Relaxed structures: HfZr4TiSi4

One point defect at a time was put into HfZr4TiSi4: Zr vacancy; Ti-on-Zr antisite; B interstitial. The perfect cell has 30 atoms. Its lattice was held, and the atoms relaxed.

A neutral Zr vacancy in HfZr4TiSi4 (P4/m), 30-atom cell, relaxed in r2SCAN (VASP):
29
Lattice="6.9606 0 0 0 6.9606 0 0 0 11.2049" pbc="T T T"
Hf 0.005 0.005 0.023
Si 2.602 0.907 0.038
Si 0.878 4.311 0.008
Zr 4.669 1.229 1.867
Zr 5.738 4.671 1.867
Zr 2.299 5.724 1.867
Hf 0.005 0.005 3.712
Si 2.602 0.907 3.697
Si 6.082 2.634 3.741
Si 0.878 4.311 3.727
Si 4.327 6.095 3.749
Ti 3.494 3.483 3.755
Zr 4.673 1.228 5.584
Zr 1.229 2.279 5.615
Zr 5.745 4.674 5.602
Zr 2.278 5.733 5.58
Si 2.631 0.875 7.47
Si 6.084 2.622 7.47
Ti 3.479 3.47 7.47
Si 0.89 4.326 7.47
Si 4.325 6.079 7.47
Hf 0.003 6.956 7.47
Zr 1.229 2.279 9.325
Zr 5.745 4.674 9.338
Zr 4.673 1.228 9.355
Zr 2.278 5.733 9.36
Si 6.082 2.634 11.199
Ti 3.494 3.483 11.185
Si 4.327 6.095 11.191

A neutral Zr vacancy in HfZr4TiSi4 (P4/m), 30-atom cell, relaxed in PBEsol (VASP):
29
Lattice="6.9215 0 0 0 6.9215 0 0 0 11.0494" pbc="T T T"
Si 0.886 4.276 0.016
Hf 0.004 6.918 0.029
Si 2.577 0.922 0.063
Zr 4.657 1.224 1.842
Zr 5.696 4.654 1.842
Zr 2.281 5.691 1.842
Si 2.577 0.922 3.62
Si 6.05 2.613 3.686
Ti 3.482 3.466 3.694
Si 0.886 4.276 3.667
Si 4.3 6.06 3.697
Hf 0.004 6.918 3.654
Zr 4.648 1.224 5.507
Zr 1.223 2.26 5.535
Zr 5.713 4.649 5.519
Zr 2.258 5.703 5.501
Si 2.616 0.872 7.366
Si 6.043 2.606 7.366
Ti 3.457 3.452 7.366
Si 0.891 4.302 7.366
Si 4.299 6.036 7.366
Hf 0 6.917 7.366
Zr 4.648 1.224 9.226
Zr 1.223 2.26 9.197
Zr 5.713 4.649 9.213
Zr 2.258 5.703 9.232
Si 6.05 2.613 11.047
Ti 3.482 3.466 11.039
Si 4.3 6.06 11.035

A neutral Ti-on-Zr antisite in HfZr4TiSi4 (P4/m), 30-atom cell, relaxed in r2SCAN (VASP):
30
Lattice="6.9606 0 0 0 6.9606 0 0 0 11.2049" pbc="T T T"
Hf 0.005 0.001 0.04
Si 6.107 2.62 0.024
Ti 3.477 3.476 0.049
Si 0.893 4.301 0.031
Si 4.327 6.089 0.006
Si 2.605 0.909 0.054
Zr 4.677 1.229 1.867
Ti 1.202 2.301 1.867
Zr 5.74 4.671 1.867
Zr 2.289 5.732 1.867
Hf 0.005 0.001 3.694
Si 2.605 0.909 3.681
Si 6.107 2.62 3.71
Ti 3.477 3.476 3.686
Si 0.893 4.301 3.703
Si 4.327 6.089 3.729
Zr 4.667 1.23 5.582
Zr 1.228 2.283 5.596
Zr 5.74 4.671 5.587
Zr 2.281 5.74 5.581
Hf 6.959 -0.001 7.47
Si 2.63 0.878 7.47
Si 6.079 2.627 7.47
Ti 3.479 3.481 7.47
Si 0.883 4.331 7.47
Si 4.33 6.079 7.47
Zr 1.228 2.283 9.344
Zr 4.667 1.23 9.358
Zr 5.74 4.671 9.353
Zr 2.281 5.74 9.358

A neutral Ti-on-Zr antisite in HfZr4TiSi4 (P4/m), 30-atom cell, relaxed in PBEsol (VASP):
30
Lattice="6.9215 0 0 0 6.9215 0 0 0 11.0494" pbc="T T T"
Si 6.07 2.605 0.025
Ti 3.461 3.458 0.044
Si 0.893 4.275 0.033
Si 4.301 6.052 0.004
Hf 0.005 6.92 0.037
Si 2.59 0.91 0.056
Zr 4.657 1.223 1.842
Ti 1.196 2.283 1.842
Zr 5.705 4.65 1.842
Zr 2.272 5.699 1.842
Si 2.59 0.91 3.627
Ti 3.461 3.458 3.64
Hf 0.005 6.92 3.646
Si 6.07 2.605 3.659
Si 0.893 4.275 3.65
Si 4.301 6.052 3.679
Zr 4.644 1.225 5.506
Zr 1.222 2.266 5.518
Zr 5.707 4.648 5.509
Zr 2.263 5.708 5.505
Hf 6.919 0 7.366
Si 2.616 0.876 7.366
Si 6.041 2.614 7.366
Ti 3.459 3.462 7.366
Si 0.881 4.306 7.366
Si 4.304 6.041 7.366
Zr 4.644 1.225 9.226
Zr 1.222 2.266 9.215
Zr 5.707 4.648 9.224
Zr 2.263 5.708 9.228

A neutral B interstitial in HfZr4TiSi4 (P4/m), 30-atom cell, relaxed in r2SCAN (VASP):
{"group": "P4/m", "cell": {"a": 6.961, "c": 11.205}, "sites": [["B", "1d", 0.5, 0.5, 0.5], ["Hf", "1a", 0, 0, 0], ["Hf", "2g", 0, 0, 0.3355], ["Si", "4j", 0.1264, 0.6215, 0], ["Si", "8l", 0.1238, 0.6237, 0.3294], ["Ti", "1c", 0.5, 0.5, 0], ["Ti", "2h", 0.5, 0.5, 0.3105], ["Zr", "4k", 0.1844, 0.3328, 0.5], ["Zr", "8l", 0.1747, 0.3269, 0.1652]]}

A neutral B interstitial in HfZr4TiSi4 (P4/m), 30-atom cell, relaxed in PBEsol (VASP):
{"group": "P4/m", "cell": {"a": 6.922, "c": 11.049}, "sites": [["B", "1d", 0.5, 0.5, 0.5], ["Hf", "1a", 0, 0, 0], ["Hf", "2g", 0, 0, 0.3358], ["Si", "4j", 0.1273, 0.621, 0], ["Si", "8l", 0.1252, 0.6234, 0.3295], ["Ti", "1c", 0.5, 0.5, 0], ["Ti", "2h", 0.5, 0.5, 0.3086], ["Zr", "4k", 0.1841, 0.3325, 0.5], ["Zr", "8l", 0.1746, 0.3261, 0.165]]}
